Relaxed crystal structures

Ba2Sn3S8 (C2/m), relaxed in HSE06:
{"group": "C2/m", "cell": {"a": 14.974, "b": 7.672, "c": 6.597, "beta": 108.54}, "sites": [["Ba", "4i", 0.2692, 0, 0.8313], ["Sn", "2a", 0, 0, 0], ["Sn", "4h", 0, 0.2599, 0.5], ["S", "4i", 0.0987, 0, 0.4013], ["S", "4i", 0.3881, 0, 0.5238], ["S", "8j", 0.0979, 0.2279, 0.8898]]}

Ba2Sn3S8 (Pc), relaxed in HSE06:
{"group": "Pc", "cell": {"a": 6.77, "b": 9.981, "c": 11.975, "beta": 100.36}, "sites": [["Ba", "2a", 0.03, 0.54, 0.33], ["Ba", "2a", 0.0334, 0.8815, 0.6512], ["Sn", "2a", 0.4748, 0.1918, 0.5133], ["Sn", "2a", 0.5225, 0.4252, 0.0884], ["Sn", "2a", 0.4332, 0.1382, 0.859], ["S", "2a", 0.5597, 0.3645, -0.11], ["S", "2a", 0.7261, 0.3072, 0.2322], ["S", "2a", 0.451, 0.0465, 0.6743], ["S", "2a", 0.7099, 0.365, 0.5854], ["S", "2a", 0.6854, 0.0203, 0.4488], ["S", "2a", 0.1791, 0.4298, 0.0973], ["S", "2a", 0.0961, 0.1329, 0.8768], ["S", "2a", 0.1775, 0.2478, 0.3969]]}

MgSiTeO6 (P-31c), relaxed in HSE06:
{"group": "P-31c", "cell": {"a": 4.838, "c": 9.089}, "sites": [["Mg", "2b", 0, 0, 0], ["Si", "2c", "1/3", "2/3", 0.25], ["Te", "2d", "2/3", "1/3", 0.25], ["O", "12i", 0.0189, 0.3708, 0.139]]}
